Relaxed structures from a DFT study of N2H4 adsorbed on bare Ir(111)

They can include metastable forms and reference structures, such as a clean host or a free molecule. Learned potentials proposed many of the starting structures, and made any amorphous part.

A slab (H4Ir64N2), relaxed in r2SCAN+rVV10 with the first 32 atoms held:
70
Lattice="10.8437 0 0 -5.4218 9.3909 0 0 0 24" pbc="T T F"
Ir 0 1.565 5
Ir 2.711 1.565 5
Ir 5.422 1.565 5
Ir 8.133 1.565 5
Ir -1.355 3.913 5
Ir 1.355 3.913 5
Ir 4.066 3.913 5
Ir 6.777 3.913 5
Ir -2.711 6.261 5
Ir 0 6.261 5
Ir 2.711 6.261 5
Ir 5.422 6.261 5
Ir -4.066 8.608 5
Ir -1.355 8.608 5
Ir 1.355 8.608 5
Ir 4.066 8.608 5
Ir 1.355 0.783 7.213
Ir 4.066 0.783 7.213
Ir 6.777 0.783 7.213
Ir 9.488 0.783 7.213
Ir 0 3.13 7.213
Ir 2.711 3.13 7.213
Ir 5.422 3.13 7.213
Ir 8.133 3.13 7.213
Ir -1.355 5.478 7.213
Ir 1.355 5.478 7.213
Ir 4.066 5.478 7.213
Ir 6.777 5.478 7.213
Ir -2.711 7.826 7.213
Ir 0 7.826 7.213
Ir 2.711 7.826 7.213
Ir 5.422 7.826 7.213
Ir -1.347 2.346 9.389
Ir 1.361 2.346 9.388
Ir 4.073 2.345 9.391
Ir 6.784 2.345 9.392
Ir -2.699 4.694 9.393
Ir 0.006 4.701 9.413
Ir 2.712 4.695 9.392
Ir 5.427 4.692 9.391
Ir -4.059 7.04 9.389
Ir -1.34 7.035 9.416
Ir 1.351 7.033 9.413
Ir 4.07 7.04 9.389
Ir -5.415 9.387 9.392
Ir -2.704 9.386 9.389
Ir 0.006 9.383 9.393
Ir 2.717 9.386 9.389
Ir 0.006 1.562 11.564
Ir 2.715 1.562 11.562
Ir 5.428 1.565 11.564
Ir 8.141 1.564 11.564
Ir -1.361 3.898 11.562
Ir 1.376 3.892 11.562
Ir 4.072 3.909 11.565
Ir 6.782 3.909 11.564
Ir -2.729 6.254 11.563
Ir 2.74 6.253 11.564
Ir 5.427 6.259 11.562
Ir -4.062 8.606 11.563
Ir -1.359 8.627 11.563
Ir 1.368 8.623 11.558
Ir 4.072 8.607 11.564
Ir 0.008 6.259 11.655
N -0.015 6.243 13.785
H 0.36 5.346 14.085
H -0.991 6.261 14.076
H 1.636 7.237 14.22
H 0.303 8.148 14.208
N 0.669 7.257 14.55

A slab (H4Ir64N2), relaxed in rev-vdW-DF2 with the first 32 atoms held:
70
Lattice="10.9141 0 0 -5.4571 9.4519 0 0 0 24.156" pbc="T T F"
Ir 0 1.575 5.033
Ir 2.729 1.575 5.033
Ir 5.457 1.575 5.033
Ir 8.186 1.575 5.033
Ir -1.364 3.938 5.033
Ir 1.364 3.938 5.033
Ir 4.092 3.938 5.033
Ir 6.821 3.938 5.033
Ir -2.729 6.302 5.033
Ir 0 6.302 5.033
Ir 2.729 6.302 5.033
Ir 5.457 6.302 5.033
Ir -4.092 8.664 5.033
Ir -1.364 8.664 5.033
Ir 1.364 8.664 5.033
Ir 4.092 8.664 5.033
Ir 1.364 0.788 7.26
Ir 4.092 0.788 7.26
Ir 6.821 0.788 7.26
Ir 9.55 0.788 7.26
Ir 0 3.15 7.26
Ir 2.729 3.15 7.26
Ir 5.457 3.15 7.26
Ir 8.186 3.15 7.26
Ir -1.364 5.514 7.26
Ir 1.364 5.514 7.26
Ir 4.092 5.514 7.26
Ir 6.821 5.514 7.26
Ir -2.729 7.877 7.26
Ir 0 7.877 7.26
Ir 2.729 7.877 7.26
Ir 5.457 7.877 7.26
Ir 0 0 9.45
Ir 1.365 2.363 9.449
Ir 2.731 4.72 9.446
Ir 4.1 7.09 9.445
Ir -2.726 9.451 9.439
Ir -1.363 2.362 9.452
Ir 4.098 2.359 9.451
Ir 6.826 2.357 9.457
Ir -2.721 4.725 9.457
Ir 0.005 4.743 9.484
Ir 5.464 4.722 9.451
Ir -4.086 7.086 9.451
Ir -1.348 7.084 9.47
Ir 1.377 7.082 9.454
Ir 0.012 9.441 9.469
Ir 2.716 9.439 9.485
Ir 0 1.575 11.641
Ir 2.725 1.578 11.637
Ir 5.453 1.59 11.644
Ir 8.192 1.583 11.643
Ir -1.368 3.929 11.643
Ir 1.375 3.925 11.644
Ir 4.097 3.93 11.639
Ir 6.825 3.936 11.643
Ir -2.743 6.298 11.644
Ir 2.783 6.27 11.624
Ir 5.466 6.301 11.639
Ir -4.097 8.666 11.637
Ir -1.412 8.691 11.628
Ir 4.11 8.662 11.644
Ir 0.004 6.302 11.695
Ir 1.367 8.66 11.695
N 0.318 6.834 13.757
N 1.029 8.141 13.757
H 0.918 6.131 14.209
H 0.426 8.846 14.201
H -0.571 6.932 14.265
H 1.914 8.046 14.272

A slab (H4Ir64N2), relaxed in vdW-DF2 with the first 32 atoms held:
70
Lattice="11.2731 0 0 -5.6365 9.7628 0 0 0 24.9504" pbc="T T F"
Ir 0 1.627 5.198
Ir 2.818 1.627 5.198
Ir 5.637 1.627 5.198
Ir 8.455 1.627 5.198
Ir -1.409 4.068 5.198
Ir 1.409 4.068 5.198
Ir 4.227 4.068 5.198
Ir 7.045 4.068 5.198
Ir -2.818 6.509 5.198
Ir 0 6.509 5.198
Ir 2.818 6.509 5.198
Ir 5.637 6.509 5.198
Ir -4.227 8.949 5.198
Ir -1.409 8.949 5.198
Ir 1.409 8.949 5.198
Ir 4.227 8.949 5.198
Ir 1.409 0.814 7.499
Ir 4.227 0.814 7.499
Ir 7.045 0.814 7.499
Ir 9.864 0.814 7.499
Ir 0 3.254 7.499
Ir 2.818 3.254 7.499
Ir 5.637 3.254 7.499
Ir 8.455 3.254 7.499
Ir -1.409 5.695 7.499
Ir 1.409 5.695 7.499
Ir 4.227 5.695 7.499
Ir 7.045 5.695 7.499
Ir -2.818 8.136 7.499
Ir 0 8.136 7.499
Ir 2.818 8.136 7.499
Ir 5.637 8.136 7.499
Ir 2.818 0 9.74
Ir 2.818 4.876 9.75
Ir 11.268 0.003 9.753
Ir -1.411 2.442 9.755
Ir 1.404 2.444 9.754
Ir 4.23 2.439 9.755
Ir 7.047 2.436 9.762
Ir -2.813 4.883 9.762
Ir 0.002 4.91 9.804
Ir 5.642 4.878 9.756
Ir -4.225 7.321 9.755
Ir -1.396 7.32 9.778
Ir 1.421 7.315 9.76
Ir 4.231 7.325 9.751
Ir 2.795 9.747 9.803
Ir 0.01 9.752 9.779
Ir -0.002 1.628 12.021
Ir 2.813 1.631 12.018
Ir 5.628 1.647 12.026
Ir 8.461 1.64 12.026
Ir -1.417 4.056 12.026
Ir 1.42 4.051 12.025
Ir 4.23 4.059 12.02
Ir 7.05 4.066 12.024
Ir -2.84 6.507 12.025
Ir 2.884 6.47 12.001
Ir 5.646 6.511 12.02
Ir 4.247 8.948 12.025
Ir -4.234 8.952 12.018
Ir -1.47 8.987 12.005
Ir 0.005 6.498 12.083
Ir 1.416 8.951 12.083
N 0.277 7.101 14.235
N 1.096 8.379 14.235
H -0.629 7.306 14.661
H 1.995 8.178 14.678
H 0.766 6.395 14.791
H 0.597 9.089 14.776

A slab (H4Ir64N2), relaxed in RPBE with the first 32 atoms held:
70
Lattice="10.9911 0 0 -5.4956 9.5186 0 0 0 24.3264" pbc="T T F"
Ir 0 1.586 5.068
Ir 2.748 1.586 5.068
Ir 5.496 1.586 5.068
Ir 8.244 1.586 5.068
Ir -1.373 3.966 5.068
Ir 1.373 3.966 5.068
Ir 4.121 3.966 5.068
Ir 6.869 3.966 5.068
Ir -2.748 6.346 5.068
Ir 0 6.346 5.068
Ir 2.748 6.346 5.068
Ir 5.496 6.346 5.068
Ir -4.121 8.725 5.068
Ir -1.373 8.725 5.068
Ir 1.373 8.725 5.068
Ir 4.121 8.725 5.068
Ir 1.373 0.794 7.311
Ir 4.121 0.794 7.311
Ir 6.869 0.794 7.311
Ir 9.617 0.794 7.311
Ir 0 3.173 7.311
Ir 2.748 3.173 7.311
Ir 5.496 3.173 7.311
Ir 8.244 3.173 7.311
Ir -1.373 5.553 7.311
Ir 1.373 5.553 7.311
Ir 4.121 5.553 7.311
Ir 6.869 5.553 7.311
Ir -2.748 7.932 7.311
Ir 0 7.932 7.311
Ir 2.748 7.932 7.311
Ir 5.496 7.932 7.311
Ir 0 0 9.512
Ir -1.373 2.379 9.515
Ir 1.374 2.38 9.512
Ir 4.127 2.376 9.514
Ir 6.874 2.373 9.52
Ir -2.74 4.759 9.519
Ir 2.75 4.753 9.509
Ir 5.503 4.755 9.514
Ir -4.115 7.136 9.514
Ir -1.357 7.134 9.534
Ir 1.385 7.132 9.52
Ir 4.128 7.14 9.508
Ir -2.745 9.517 9.502
Ir 0.013 9.507 9.534
Ir 0.005 4.779 9.551
Ir 2.733 9.505 9.551
Ir 0.001 1.586 11.719
Ir 2.744 1.59 11.715
Ir 5.491 1.602 11.721
Ir 8.249 1.596 11.721
Ir -1.379 3.956 11.721
Ir 1.385 3.952 11.721
Ir 4.126 3.958 11.716
Ir 6.873 3.964 11.72
Ir -2.763 6.342 11.721
Ir 2.805 6.313 11.698
Ir 5.505 6.346 11.716
Ir -4.126 8.727 11.715
Ir 4.14 8.723 11.721
Ir -1.424 8.754 11.703
Ir 0.004 6.347 11.784
Ir 1.377 8.721 11.783
N 0.319 6.89 13.884
N 1.051 8.19 13.884
H 0.895 6.187 14.358
H -0.568 7.006 14.386
H 1.937 8.075 14.387
H 0.475 8.895 14.357
